Relaxed structures from a DFT study of a free-standing (011) film of 12 cation layers cut from polar orthorhombic (Pca21) Hf0.5Zr0.5O2; polar axis c, Hf and Zr in alternate planes, with 3 H2O taken up on each face and 1 × (H⁺ taken off on the positive face and H⁺ added on the negative face) per 37 Å² cell

They can include metastable forms, forms that only their symmetry keeps from distorting, and reference structures, such as a clean host or a free molecule. Many lattices were held, and may come from another functional. Learned potentials proposed many of the starting structures, and made any amorphous part.

A film (12 H, 12 Hf, 54 O and 12 Zr atoms), relaxed in r2SCAN+rVV10:
90
Lattice="5.2481 0 0 0.0182 7.1418 0 0 0 38.6" pbc="T T F"
H 0.367 3.429 6.981
H 4.456 5.658 7.512
O 0.3 4.05 7.712
H 1.283 5.621 7.664
O 1.516 6.561 7.856
H 2.531 6.617 7.86
O 4.073 6.377 8.044
H 3.448 5.042 8.981
O 4.059 1.697 9.303
Hf 0.103 0.102 9.426
O 1.371 1.767 9.405
Zr 0.1 3.346 9.663
O 3.329 4.384 9.707
O 0.665 5.275 10.113
Hf 2.786 1.673 10.95
O 3.907 6.934 10.973
O 1.278 0.183 11.337
Zr 2.37 5.413 11.288
O 4.427 2.787 11.549
O 1.701 3.345 11.64
O 3.828 5.144 12.854
Zr 5.016 7.06 12.884
O 3.204 0.996 13.117
Hf 0.136 3.584 13.109
O 1.22 5.441 13.131
O 0.603 1.573 13.725
O 3.975 3.361 14.644
Hf 2.777 5.226 14.71
Zr 2.423 1.736 14.817
O 1.376 3.646 14.911
O 4.521 6.404 14.934
O 1.899 6.887 15.48
O 3.814 1.552 16.431
Zr 5.046 3.421 16.507
Hf 0.137 7.124 16.62
O 1.188 1.836 16.721
O 3.256 4.602 16.706
O 0.621 5.128 17.246
O 3.981 6.914 18.201
Hf 2.742 1.626 18.27
Zr 2.415 5.321 18.399
O 1.339 0.055 18.495
O 4.487 2.813 18.518
O 1.866 3.309 19.02
O 3.81 5.109 19.999
Zr 5.041 6.982 20.063
Hf 0.12 3.535 20.197
O 3.232 1.014 20.271
O 1.184 5.389 20.291
O 0.603 1.543 20.818
O 3.968 3.331 21.777
Hf 2.742 5.178 21.84
Zr 2.402 1.735 21.968
O 1.343 3.607 22.064
O 4.483 6.371 22.083
O 1.87 6.866 22.582
O 3.795 1.531 23.571
Zr 5.025 3.392 23.652
Hf 0.124 7.091 23.749
O 3.228 4.561 23.846
O 1.168 1.8 23.862
O 0.607 5.104 24.375
O 3.96 6.876 25.315
Hf 2.726 1.607 25.409
Zr 2.389 5.259 25.54
O 1.326 0.008 25.632
O 4.466 2.796 25.677
O 1.842 3.278 26.17
Zr 5.026 6.951 27.147
O 3.803 5.112 27.155
O 3.235 0.972 27.379
Hf 0.069 3.465 27.428
O 1.146 5.332 27.47
O 0.597 1.48 27.935
O 3.838 3.249 28.85
Hf 2.711 5.022 28.936
Zr 2.404 1.72 29.051
O 1.345 3.51 29.25
O 4.421 6.363 29.264
H 0.824 6.64 29.662
O 1.791 6.806 29.676
H 4.223 7.038 29.945
H 0.325 3.425 30.658
O 3.421 1.366 30.842
O 3.059 4.787 31.141
H 3.012 0.723 31.431
H 4.594 2.503 31.408
H 3.905 4.24 31.353
O 5.128 3.328 31.531
H 2.332 4.368 31.619

A film (12 H, 12 Hf, 54 O and 12 Zr atoms), relaxed in r2SCAN+rVV10:
90
Lattice="5.2481 0 0 0.0182 7.1418 0 0 0 38.7" pbc="T T F"
H 0.021 3.475 6.978
O 0.076 4.051 7.745
H 4.436 5.534 7.717
H 1.346 5.797 7.785
O 4.186 6.447 8.005
H 3.169 6.574 8.047
O 1.649 6.617 8.204
H 2.816 4.401 8.917
O 4.056 1.643 9.378
Hf 0.189 0.103 9.565
O 1.366 1.843 9.57
Zr 0.015 3.333 9.697
O 3.215 4.269 9.783
O 0.62 5.2 10.277
Hf 2.807 1.684 11.079
O 3.919 6.918 11.081
O 1.301 0.166 11.428
Zr 2.377 5.394 11.405
O 4.483 2.787 11.615
O 1.806 3.33 11.916
O 3.837 5.143 12.954
Zr 5.016 7.053 12.994
O 3.213 1 13.213
Hf 0.156 3.586 13.21
O 1.228 5.46 13.24
O 0.601 1.564 13.834
O 3.977 3.36 14.746
Hf 2.78 5.224 14.815
Zr 2.423 1.743 14.915
O 1.371 3.652 15.021
O 4.522 6.4 15.035
O 1.903 6.889 15.582
O 3.814 1.552 16.531
Zr 5.045 3.421 16.61
Hf 0.14 7.126 16.721
O 1.19 1.837 16.821
O 3.257 4.603 16.809
O 0.621 5.131 17.349
O 3.981 6.916 18.303
Hf 2.741 1.627 18.37
Zr 2.414 5.323 18.501
O 1.338 0.057 18.596
O 4.485 2.814 18.62
O 1.864 3.31 19.121
O 3.808 5.11 20.102
Zr 5.039 6.983 20.166
Hf 0.119 3.537 20.299
O 3.23 1.016 20.373
O 1.182 5.391 20.393
O 0.6 1.545 20.919
O 3.965 3.333 21.88
Hf 2.739 5.18 21.943
Zr 2.398 1.735 22.069
O 1.34 3.608 22.167
O 4.479 6.374 22.186
O 1.865 6.867 22.684
O 3.79 1.532 23.674
Zr 5.021 3.393 23.755
O 3.224 4.564 23.949
Hf 0.119 7.091 23.852
O 1.163 1.801 23.966
O 0.603 5.105 24.477
O 3.955 6.877 25.419
Hf 2.721 1.608 25.513
Zr 2.384 5.26 25.644
O 1.32 0.009 25.737
O 4.46 2.799 25.78
O 1.835 3.279 26.274
O 3.796 5.114 27.26
Zr 5.02 6.951 27.251
O 3.229 0.973 27.483
Hf 0.062 3.466 27.532
O 1.139 5.333 27.574
O 0.59 1.481 28.039
O 3.831 3.25 28.954
Hf 2.703 5.023 29.041
Zr 2.398 1.721 29.155
O 1.338 3.511 29.354
O 4.413 6.364 29.37
H 0.817 6.641 29.769
O 1.784 6.807 29.782
H 4.215 7.039 30.052
H 0.318 3.425 30.76
O 3.411 1.37 30.947
O 3.049 4.783 31.247
H 3.002 0.726 31.536
H 4.59 2.504 31.514
H 3.896 4.24 31.458
O 5.124 3.329 31.634
H 2.323 4.358 31.722

A film (12 H, 12 Hf, 54 O and 12 Zr atoms), relaxed in r2SCAN+rVV10:
90
Lattice="5.2481 0 0 0.0182 7.1418 0 0 0 38.9" pbc="T T F"
H 5.051 3.395 7.007
O 5.209 3.903 7.804
H 4.767 5.436 7.812
O 4.467 6.358 8.084
H 3.472 6.363 8.2
H 2.329 0.532 8.559
O 1.97 6.79 8.701
H 2.748 4.532 9.085
O 4.02 1.594 9.53
Hf 0.216 0.096 9.781
O 1.326 1.909 9.809
Zr 5.186 3.354 9.777
O 3.191 4.308 9.912
O 0.636 5.178 10.401
Hf 2.806 1.689 11.285
O 3.953 6.92 11.285
O 1.314 0.157 11.628
Zr 2.389 5.394 11.57
O 4.498 2.813 11.739
O 1.862 3.341 12.151
O 3.836 5.15 13.129
Zr 5.023 7.05 13.19
O 3.225 1.022 13.387
Hf 0.159 3.584 13.364
O 1.222 5.458 13.407
O 0.603 1.577 14.001
O 3.981 3.369 14.914
Hf 2.775 5.226 14.983
Zr 2.424 1.761 15.088
O 1.367 3.661 15.196
O 4.518 6.406 15.214
O 1.899 6.899 15.741
O 3.816 1.561 16.701
Zr 5.046 3.431 16.778
Hf 0.144 7.135 16.895
O 1.193 1.846 16.992
O 3.255 4.608 16.98
O 0.622 5.14 17.521
Hf 2.744 1.636 18.542
O 3.983 6.924 18.474
Zr 2.416 5.33 18.672
O 1.341 0.065 18.767
O 4.488 2.821 18.792
O 1.866 3.318 19.294
O 3.81 5.118 20.273
Zr 5.041 6.991 20.337
O 3.232 1.024 20.544
Hf 0.12 3.544 20.47
O 1.184 5.399 20.564
O 0.602 1.552 21.091
O 3.966 3.34 22.051
Hf 2.741 5.188 22.114
Zr 2.4 1.743 22.241
O 1.342 3.616 22.338
O 4.481 6.381 22.357
O 1.866 6.875 22.856
O 3.791 1.54 23.846
Zr 5.022 3.4 23.926
Hf 0.121 7.099 24.024
O 1.164 1.809 24.136
O 3.225 4.571 24.12
O 0.604 5.112 24.648
O 3.955 6.884 25.59
Hf 2.721 1.616 25.684
Zr 2.384 5.268 25.815
O 1.321 0.017 25.908
O 4.46 2.806 25.952
O 1.836 3.287 26.445
O 3.796 5.121 27.431
Zr 5.02 6.959 27.422
O 3.229 0.98 27.655
Hf 0.062 3.474 27.703
O 1.139 5.341 27.745
O 0.591 1.488 28.21
O 3.831 3.257 29.125
Hf 2.704 5.031 29.212
Zr 2.398 1.729 29.327
O 1.338 3.518 29.524
O 4.414 6.371 29.541
H 0.817 6.648 29.941
O 1.784 6.815 29.953
H 4.215 7.047 30.222
H 0.319 3.433 30.93
O 3.412 1.377 31.119
O 3.049 4.79 31.418
H 3.897 4.248 31.629
H 3.004 0.734 31.709
H 4.591 2.511 31.685
O 5.125 3.336 31.804
H 2.324 4.365 31.893
